Relaxed surfaces of NdCu3Ni4O12 (Im-3)

Miller indices refer to the conventional cell with roughly a = 7.2 Å. A slab's termination, or an adsorbate's site, needn't be the most stable one. Unless it was free, the lattice is the bulk crystal's, which may come from another functional.

A (110) slab (9 Cu, 3 Nd, 12 Ni and 36 O atoms, net moment 12 μB), relaxed in r2SCAN with the first 23 atoms held:
60
Lattice="6.2305 0 0 -2.0768 5.8741 0 0 0 29.8972" pbc="T T F"
O 2.64 1.007 11.963
O 4.084 3.049 11.963
O 1.514 3.335 12.847
Ni 1.038 1.469 12.933
Cu 4.154 1.469 12.933
Cu 0 4.406 12.933
Ni 3.115 4.406 12.933
O -1.514 5.476 13.018
O -0.563 1.93 13.902
O 2.147 5.762 13.902
O 2.007 1.307 14.592
O 3.591 3.546 14.592
O -0.07 4.455 14.787
Nd 0 0 15.476
Ni 3.115 0 15.476
Ni -1.038 2.937 15.476
Cu 2.077 2.937 15.476
O 4.223 1.419 16.166
O 0.563 2.328 16.36
O 2.147 4.567 16.36
O 2.007 0.112 17.05
O 4.717 3.944 17.05
O 5.667 0.398 17.934
O 5.559 0.475 7.324
O 2.55 2.602 7.626
Ni 0.888 1.525 7.776
Cu 4.082 1.519 7.798
Ni 3.012 4.528 7.776
Cu -0.31 4.625 8.643
O -0.026 2.808 8.809
O 1.498 4.962 8.809
O 1.47 0.543 9.351
O 4.132 4.307 9.351
O 4.004 1.574 9.713
Nd 2.054 2.953 10.338
Ni 3.167 0.044 10.431
Cu 6.226 0.003 10.367
Ni 5.167 2.874 10.431
O 0.065 4.36 11.076
O 0.116 1.615 11.256
O 2.67 5.227 11.256
Ni 1.049 1.454 18.031
Cu 4.148 1.473 18.014
Cu 0.003 4.403 17.992
Ni 3.132 4.4 18.031
O 2.632 2.545 18.114
O 0.077 2.825 18.951
O 1.516 4.859 18.951
O 1.532 0.637 19.761
O 4.063 4.217 19.761
O 4.048 1.543 19.857
Ni -1.017 2.908 20.499
Ni 1.073 5.864 20.499
Cu 6.19 0.029 20.592
Nd 1.982 3.004 20.585
O 0.12 4.321 21.221
O 0.003 1.695 21.379
O 2.557 5.306 21.379
O 3.149 1.395 22.318
O 3.888 2.44 22.318

A (211) slab (12 Cu, 4 Nd, 16 Ni and 48 O atoms, net moment 18 μB), relaxed in r2SCAN with the first 31 atoms held:
80
Lattice="6.2305 0 0 0 10.1743 0 0 0 27.4794" pbc="T T F"
O 3.591 7.716 11.704
O 5.667 5.971 11.916
O 0.563 3.513 12.314
O 6.161 0.884 12.613
O 2.147 9.485 12.725
Cu 2.077 2.544 12.775
Ni 5.192 2.544 12.775
O 2.007 5.777 12.824
Cu 2.077 7.631 12.775
Ni 5.192 7.631 12.775
O 4.223 4.203 12.937
O 3.591 1.574 13.236
O 4.717 9.29 13.634
O 0.563 7.545 13.845
O 4.223 6.661 14.131
Cu 0 0 14.243
Ni 3.115 0 14.243
Nd 0 5.087 14.243
Ni 3.115 5.087 14.243
O 2.007 3.513 14.356
O 5.667 2.629 14.642
O 1.514 0.884 14.853
O 2.64 8.6 15.251
O 2.007 5.971 15.55
Ni 1.038 2.544 15.712
Cu 4.154 2.544 15.712
O 4.223 4.398 15.663
Ni 1.038 7.631 15.712
Cu 4.154 7.631 15.712
O 4.084 0.69 15.761
O 0.07 9.29 15.874
O 0.5 10.065 7.522
O 0.006 6.458 8.188
Cu 1.991 0.426 8.419
O 3.995 3.72 8.371
Nd 1.992 4.964 8.524
Ni 5.264 10.172 8.454
Ni 5.121 5.099 8.619
O 1.57 2.519 8.742
O 3.725 0.967 8.812
O 4.676 8.501 9.136
O 3.897 6.033 9.632
Cu 6.208 7.59 9.69
Ni 3.182 2.569 9.786
O 0.121 4.326 9.76
Cu 0.06 2.496 9.868
Ni 3.113 7.717 9.86
O 2.181 9.33 9.908
O 6.166 0.684 9.976
O 1.522 6.694 10.167
O 2.62 4.189 10.699
O 4.73 2.488 10.863
O 2.179 1.562 11.182
Nd 4.155 0.021 11.339
Ni 1.031 5.096 11.325
Cu 4.104 5.13 11.334
O 6.126 8.59 11.318
Ni 1.064 10.142 11.306
O 5.624 6.646 16.274
O 0.468 4.238 16.57
O 2.641 2.487 16.704
O 0.065 1.534 17.089
Nd 2.074 0.042 17.226
Ni 5.189 0.041 17.187
Cu 1.999 4.987 17.161
Ni 5.112 5.045 17.287
O 4.102 8.669 17.281
O 1.682 7.786 17.675
O 3.501 5.707 17.866
O 4.041 0.881 18.434
O 4.907 3.532 18.387
Ni 3.36 7.394 18.437
Ni 3.253 2.591 18.507
Cu 0.363 2.683 18.53
O 0.063 9.609 18.532
Cu 0.128 7.823 18.584
O 1.926 4.009 18.728
O 1.769 1.694 19.049
O 5.81 6.102 19.042
O 4.921 7.091 19.497

A (321) slab (18 Cu, 6 Nd, 24 Ni and 72 O atoms, net moment 26 μB), relaxed in r2SCAN with the first 50 atoms held:
120
Lattice="6.2305 0 0 -2.0768 15.5415 0 0 0 27.6026" pbc="T T F"
O 4.084 15.053 11.606
O 0.563 2.15 11.808
O -0.563 4.639 11.882
O -0.07 7.314 11.891
O 3.591 6.392 12.004
Cu 2.077 1.11 12.078
Ni 5.192 1.11 12.078
Ni 1.038 8.881 12.078
Nd 4.154 8.881 12.078
O -1.514 11.37 12.152
O 3.591 0.071 12.347
O 2.147 10.448 12.265
O 2.64 13.123 12.274
O 4.223 2.709 12.55
O 2.007 4.276 12.737
Cu 2.077 6.106 13.039
Ni 5.192 6.106 13.039
Ni 1.038 13.876 13.039
Cu 4.154 13.876 13.039
O 2.147 7.935 13.341
O -0.07 9.502 13.528
O 0.563 12.14 13.731
O 2.007 1.764 13.814
O -0.563 14.629 13.805
O 5.667 0.841 13.927
Nd 0 3.33 14.001
Ni 3.115 3.33 14.001
Ni -1.038 11.101 14.001
Cu 2.077 11.101 14.001
O 0.563 5.819 14.074
O 4.223 4.897 14.188
O 4.717 7.573 14.197
O 3.591 10.062 14.27
O 4.223 12.7 14.473
O 2.007 14.267 14.66
Ni 1.038 0.555 14.962
Cu 4.154 0.555 14.962
Cu 0 8.326 14.962
Ni 3.115 8.326 14.962
O 4.223 2.385 15.264
O 2.007 3.952 15.451
O 2.64 6.59 15.654
O 1.514 9.079 15.728
O 2.007 11.755 15.736
O -0.563 10.832 15.85
Ni 1.038 5.551 15.923
Cu 4.154 5.551 15.923
Nd 0 13.321 15.923
Ni 3.115 13.321 15.923
O 2.64 0.269 15.997
O 2.121 10.752 7.86
O 2.407 13.087 8.021
O 3.928 2.995 8.075
O 1.586 1.918 8.205
O -0.737 11.137 8.319
Nd 1.919 4.281 8.367
O -0.104 5.762 8.367
Cu 3.804 12.013 8.35
Ni 0.908 12.117 8.384
O 0.568 8.772 8.536
Ni 5.059 4.338 8.553
O 0.15 13.797 8.759
O 4.177 15.28 8.914
Cu 0.051 1.527 9.18
Ni 3.078 1.73 9.227
Ni -0.917 9.517 9.192
Cu 2.08 9.515 9.2
O 0.061 3.373 9.467
O 3.838 5.13 9.635
O 4.684 7.736 9.752
O 3.66 10.181 9.923
Cu -0.032 6.693 10.03
O 4.126 12.916 9.954
O 4.689 1.292 10.108
Ni -0.986 14.412 10.114
Nd 2.129 14.399 10.093
Ni 3.101 6.742 10.194
O 1.523 11.891 10.192
O 2.206 0.431 10.323
O 1.482 5.67 10.307
O 2.578 3.172 10.417
O 2.151 8.296 10.611
O -0.071 9.842 10.898
Ni 1.001 3.892 11.147
Ni 3.148 11.656 11.146
Cu 4.082 3.945 11.176
Cu 0.019 11.659 11.194
O 0.057 13.487 11.418
O 0.463 2.045 16.133
O -1.967 14.838 16.112
O -0.598 4.496 16.291
O 0.129 7.133 16.354
O 4.069 8.747 16.709
Cu 2 2.676 16.855
Ni 0.991 10.532 16.875
Cu 4.122 10.573 16.896
Ni 5.094 2.719 16.99
O 4.241 12.382 17.1
O 2.039 13.98 17.473
O 3.493 3.29 17.68
O 4.111 6.366 17.712
Cu 0.209 0.134 17.823
Ni 3.161 0.074 17.836
O 4.806 1.038 17.801
Ni -0.916 7.828 17.785
Nd 2.03 7.855 17.769
O 1.695 5.388 17.884
O 0.146 9.31 18.046
O 2.576 10.436 17.966
O 0.47 11.979 18.066
O 1.922 1.426 18.202
O -0.446 14.56 18.3
Ni 3.381 4.851 18.534
Cu 2.159 12.43 18.577
Ni -1.117 12.838 18.69
Cu 0.159 5.249 18.817
O -0.404 3.477 18.918
O 0.118 7.032 19.087
O 4.933 4.364 19.547
O 3.62 12.784 19.554

A (310) slab (15 Cu, 5 Nd, 20 Ni and 60 O atoms, net moment 22 μB), relaxed in r2SCAN with the first 32 atoms held:
100
Lattice="7.1943 0 0 -3.5972 11.3752 0 0 0 26.8952" pbc="T T F"
O 0 2.834 11.557
O -1.371 10.286 11.568
O 1.371 10.286 11.568
O 3.597 6.593 11.655
Cu 0 1.138 12.31
Cu 3.597 1.138 12.31
Ni -1.799 6.825 12.31
Ni 1.799 6.825 12.31
O 0 7.057 12.965
O 2.226 3.364 13.052
O 4.969 3.364 13.052
O 3.597 10.816 13.063
O -2.347 8.396 13.284
O 2.347 8.396 13.284
Nd 0 4.55 13.448
Cu 3.597 4.55 13.448
Ni -1.799 10.238 13.448
Ni 1.799 10.238 13.448
O 2.347 0.704 13.611
O 4.848 0.704 13.611
O 2.226 5.736 13.843
O 4.969 5.736 13.843
O 0 9.659 13.833
O 0 2.043 13.93
Ni 1.799 2.275 14.585
Ni 5.396 2.275 14.585
Cu 0 7.963 14.585
Cu 3.597 7.963 14.585
O 3.597 2.507 15.24
O 0 6.266 15.338
O -2.226 10.189 15.327
O 2.226 10.189 15.327
Ni 5.349 4.735 8.136
O 0.081 8.166 8.144
O 3.612 4.774 8.27
O 1.39 1.073 8.585
O 5.806 1.061 8.578
Cu 0.05 9.848 8.63
O -1.025 6.154 8.715
O -1.799 9.729 8.802
O 1.887 9.756 8.829
Nd 3.455 2.385 8.949
Ni 1.761 7.838 8.95
Ni -1.64 7.86 8.903
Cu 0.006 2.194 8.994
O 1.501 6.087 8.977
O 5.805 3.389 9.25
O 3.669 7.468 9.21
O 3.608 0.058 9.381
O 1.307 3.432 9.407
Cu 3.487 5.7 9.944
Ni 1.785 0.03 10.037
Ni 5.402 0.06 10.039
Cu 0.112 5.682 10.079
O -0.012 0.141 10.687
O 3.53 3.986 10.732
O -1.359 7.919 10.835
O 1.382 7.933 10.84
O 2.323 1.606 11.041
O 4.84 1.608 11.009
Ni 1.764 3.393 11.198
Ni 5.379 3.428 11.166
Nd 3.606 9.075 11.177
O -1.254 5.264 11.308
Cu 0.003 9.091 11.264
O 1.253 5.214 11.423
O 1.253 3.866 15.506
O 5.937 3.816 15.622
Cu -3.594 11.373 15.645
Nd 3.612 0.014 15.744
Ni 1.759 5.715 15.722
Ni 5.384 5.68 15.753
O -2.377 7.532 15.93
O 2.338 7.541 15.882
O 1.379 1.156 16.035
O 5.843 1.173 16.047
O 3.521 5.126 16.189
O -0.007 8.889 16.198
Cu 0.109 3.342 16.834
Ni -1.891 9.11 16.839
Ni 1.889 9.123 16.831
Cu 3.473 3.396 16.96
O 1.328 5.73 17.541
O 3.603 9.192 17.565
O 3.676 1.653 17.727
O -1.406 5.752 17.711
O -1.304 10.68 17.796
O 1.339 10.687 17.818
Ni 1.701 1.112 17.938
O 1.469 2.888 17.947
Nd 3.477 6.804 17.937
Ni 5.571 1.085 17.963
Cu 0.005 6.917 17.956
O 6.211 2.822 18.228
O 1.325 8.147 18.426
O -1.298 8.175 18.446
O 0.067 0.642 18.509
O 3.62 4.336 18.603
Cu 0.01 9.591 18.554
Ni 5.359 4.283 18.7
